Relaxed structures: Pbam Y4C5(110) on P-62m Pd2Ge(10-10)

1 cell of Y4C5(110) on 2 of Pd2Ge(10-10), with [001] along [0001]; the film is strained by −2.1% and −4.8% in the plane and +2.8% along its normal. The learned potential PET-MAD placed the film on the substrate, for up to three pairs of terminations. DFT then relaxed up to 6 Å on each side of the interface, with the rest of the substrate held and the rest of the film rigid, and the same atoms of each slab alone.

The interface (20 C, 12 Ge, 24 Pd and 16 Y atoms), relaxed in r2SCAN+rVV10:
72
Lattice="3.4846 0 0 0 13.3364 0 0 0 35.84" pbc="T T F"
Ge 0 0.129 7.009
Ge 0 6.798 7.009
Pd 1.742 5.047 7.101
Pd 1.742 11.715 7.101
Pd 0 2.725 7.353
Pd 0 9.393 7.353
Pd 1.741 0.9 8.578
Pd 1.741 7.568 8.578
Ge 1.742 3.393 8.964
Ge 1.742 10.061 8.964
Pd 3.484 5.433 9.358
Pd 3.484 12.101 9.358
Pd 3.484 1.993 10.568
Pd 3.484 8.662 10.568
Ge 1.742 0.005 10.894
Ge 1.742 6.673 10.894
Pd 1.742 4.216 11.272
Pd 1.742 10.884 11.272
Ge 3.477 3.263 12.77
Pd 0.001 5.993 12.757
Pd 1.746 8.251 12.804
Ge 0.004 10.016 12.838
Pd 1.73 1.491 12.86
Pd 3.482 12.61 12.872
Pd 1.735 4.233 14.201
Pd 1.751 10.862 14.385
Ge 1.75 6.683 14.702
Ge 1.725 13.313 14.899
Pd 3.441 1.952 15.078
Pd 0.015 8.586 15.078
Pd 0 5.282 16.18
Pd 0.014 11.883 16.442
Ge 1.749 3.377 16.459
Ge 1.755 9.997 16.707
Pd 1.772 7.565 17.135
Pd 1.613 0.975 17.211
C 0.033 6.861 18.244
C 0.037 5.547 18.308
Y 0.023 3.218 18.871
Y 1.812 12.06 18.866
C 0.11 0.835 19.283
Y 0.048 9.103 19.354
Y 1.782 5.988 20.002
C 0.072 13.128 20.105
C 1.792 3.67 20.628
C 1.801 10.33 20.624
C 0.048 7.46 21.129
Y 1.815 1.31 21.167
Y 0.056 11.507 21.827
C 0.049 6.503 22.047
Y 0.051 3.993 22.292
Y 1.796 8.625 22.382
C 0.066 1.67 22.843
C 0.065 0.418 23.285
C 0.057 9.966 23.873
C 0.057 8.688 24.248
Y 1.804 1.758 24.704
Y 0.058 6.377 24.797
C 0.057 3.871 25.084
Y 0.059 12.211 25.297
Y 1.8 9.114 25.917
C 0.061 2.89 25.986
C 1.799 0.044 26.576
C 1.796 6.736 26.552
C 0.061 10.606 27.01
Y 1.803 4.363 27.088
Y 0.061 1.287 27.705
C 0.053 9.509 27.777
Y 0.053 7.16 28.146
Y 1.802 11.612 28.235
C 0.059 3.524 28.793
C 0.061 4.783 28.879

The strained slab of Pbam Y4C5(110) alone (20 C and 16 Y atoms), relaxed in r2SCAN+rVV10:
36
Lattice="3.4846 0 0 0 13.3364 0 0 0 24" pbc="T T F"
C 0.055 5.538 6.647
C 0.054 6.795 6.73
Y 0.055 3.194 7.425
Y 1.797 12.046 7.373
C 0.055 0.859 7.815
Y 0.054 9.035 7.864
Y 1.797 5.979 8.472
C 0.055 13.079 8.539
C 1.797 3.646 9.005
C 1.796 10.321 8.964
C 0.054 7.452 9.583
Y 1.798 1.25 9.655
Y 0.054 11.45 10.277
C 0.054 6.452 10.476
Y 0.055 3.977 10.753
Y 1.796 8.559 10.843
C 0.056 1.664 11.307
C 0.056 0.382 11.665
C 0.053 9.955 12.317
C 0.053 8.676 12.692
Y 1.8 1.747 13.147
Y 0.054 6.365 13.241
C 0.053 3.86 13.528
Y 0.054 12.2 13.741
C 0.056 2.879 14.43
Y 1.796 9.102 14.361
C 1.795 0.033 15.019
C 1.792 6.725 14.995
Y 1.799 4.352 15.532
C 0.057 10.595 15.453
Y 0.057 1.276 16.149
C 0.049 9.498 16.221
Y 0.049 7.149 16.589
Y 1.798 11.601 16.678
C 0.055 3.512 17.236
C 0.057 4.772 17.323

The interface (20 C, 12 Ge, 24 Pd and 16 Y atoms), relaxed in r2SCAN+rVV10:
72
Lattice="3.4846 0 0 0 13.3364 0 0 0 35.84" pbc="T T F"
Pd 3.48 1.723 6.892
Pd 3.48 8.391 6.892
Ge 1.74 6.642 7.083
Ge 1.74 13.31 7.083
Pd 1.739 4.176 7.343
Pd 1.739 10.845 7.343
Ge 3.482 3.364 8.881
Pd 3.483 5.938 8.905
Ge 3.482 10.033 8.881
Pd 3.483 12.606 8.905
Pd 1.739 1.589 9.054
Pd 1.739 8.257 9.054
Pd 1.74 4.229 10.472
Pd 1.74 10.897 10.472
Ge 1.745 6.655 10.886
Ge 1.745 13.324 10.886
Pd 3.484 2.068 11.257
Pd 3.484 8.736 11.257
Pd 3.484 5.381 12.389
Pd 3.484 12.11 12.386
Ge 1.742 3.29 12.768
Ge 1.742 9.993 12.766
Pd 1.742 0.894 13.244
Pd 1.742 7.564 13.161
Pd 1.742 4.862 14.64
Pd 1.742 11.565 14.601
Ge 3.484 6.631 14.668
Ge 3.484 0.022 14.831
Pd 3.484 9.267 14.751
Pd 0 2.536 14.859
Pd 1.742 7.414 16.176
Ge 1.742 3.415 16.561
Ge 1.742 9.794 16.702
Pd 3.484 11.532 16.711
Pd 1.742 0.953 16.815
Pd 0 5.248 17.084
C 0 0.5 18.341
C 0 12.535 18.469
Y 1.743 7.283 18.932
Y 0.001 2.832 18.978
C 0 5.235 19.346
Y 0 10.327 19.554
Y 1.742 0.098 20.124
C 0.001 6.291 20.173
C 1.743 2.416 20.705
C 1.742 9.066 20.709
Y 1.743 4.769 21.295
C 3.484 11.948 21.29
Y 0 7.881 21.914
C 0 12.926 22.183
Y 0.001 2.082 22.399
Y 1.742 10.765 22.509
C 0.002 4.397 22.949
C 0.002 5.644 23.417
C 3.483 9.434 23.986
C 3.483 10.713 24.361
Y 1.746 4.306 24.817
Y 3.484 13.024 24.911
C 3.483 2.193 25.198
Y 0 7.189 25.411
Y 1.741 10.287 26.031
C 0.002 3.173 26.1
C 1.74 6.02 26.689
C 1.737 12.664 26.665
C 0.002 8.794 27.123
Y 1.745 1.701 27.202
Y 0.002 4.777 27.819
C 3.479 9.891 27.89
Y 1.744 7.788 28.348
Y 3.479 12.24 28.259
C 0.001 2.54 28.906
C 0.003 1.281 28.993

The interface (20 C, 12 Ge, 24 Pd and 16 Y atoms), relaxed in r2SCAN+rVV10:
72
Lattice="3.4846 0 0 0 13.3364 0 0 0 35.84" pbc="T T F"
Pd 1.739 0.9 6.807
Pd 1.739 7.568 6.807
Ge 1.74 3.347 7.177
Ge 1.74 10.015 7.177
Pd 3.48 5.309 7.556
Pd 3.48 11.977 7.556
Pd 3.483 2.091 8.703
Pd 3.483 8.759 8.703
Ge 1.74 0.01 9.011
Ge 1.74 6.678 9.011
Pd 1.74 4.237 9.495
Pd 1.74 10.905 9.495
Pd 1.741 1.548 10.954
Ge 3.484 3.329 10.995
Pd 3.484 5.981 11.004
Pd 1.741 8.216 10.954
Ge 3.484 9.997 10.995
Pd 3.484 12.649 11.004
Pd 1.742 4.221 12.497
Pd 1.742 10.887 12.531
Ge 1.742 0.015 12.919
Ge 1.742 6.652 12.886
Pd 3.484 2.029 13.258
Pd 3.484 8.653 13.256
Pd 0 12.139 14.398
Pd 0 5.264 14.471
Ge 1.742 3.357 14.802
Ge 1.742 9.997 14.802
Pd 1.742 7.469 15.219
Pd 1.742 0.919 15.26
Pd 0 9.447 16.462
Pd 0 2.697 16.583
Pd 1.742 11.741 16.656
Ge 0 6.575 16.762
Pd 1.742 4.852 16.895
Ge 0 0.189 16.953
C 0 8.86 18.53
C 0 7.56 18.564
Y 1.742 2.341 18.919
Y 0 11.203 19.052
C 0.001 0.227 19.509
Y 3.484 5.326 19.575
C 0 1.321 20.251
Y 1.742 8.456 20.262
C 1.742 4.072 20.779
C 1.742 10.784 20.814
C 3.484 6.944 21.362
Y 1.743 13.135 21.378
Y 3.484 2.914 21.983
C 3.484 7.933 22.246
Y 0 10.442 22.493
Y 1.741 5.784 22.58
C 0.002 12.762 23.032
C 0.002 0.671 23.501
C 3.483 4.455 24.067
C 3.483 5.734 24.442
Y 1.745 12.663 24.898
Y 3.484 8.044 24.992
C 3.483 10.55 25.279
Y 0 2.21 25.492
Y 1.741 5.307 26.112
C 0.002 11.53 26.181
C 1.737 7.685 26.746
C 1.74 1.041 26.77
C 0.002 3.815 27.204
Y 1.744 10.058 27.283
Y 0.002 13.134 27.9
C 3.479 4.912 27.972
Y 3.479 7.261 28.34
Y 1.744 2.809 28.429
C 0 10.897 28.987
C 0.003 9.638 29.074
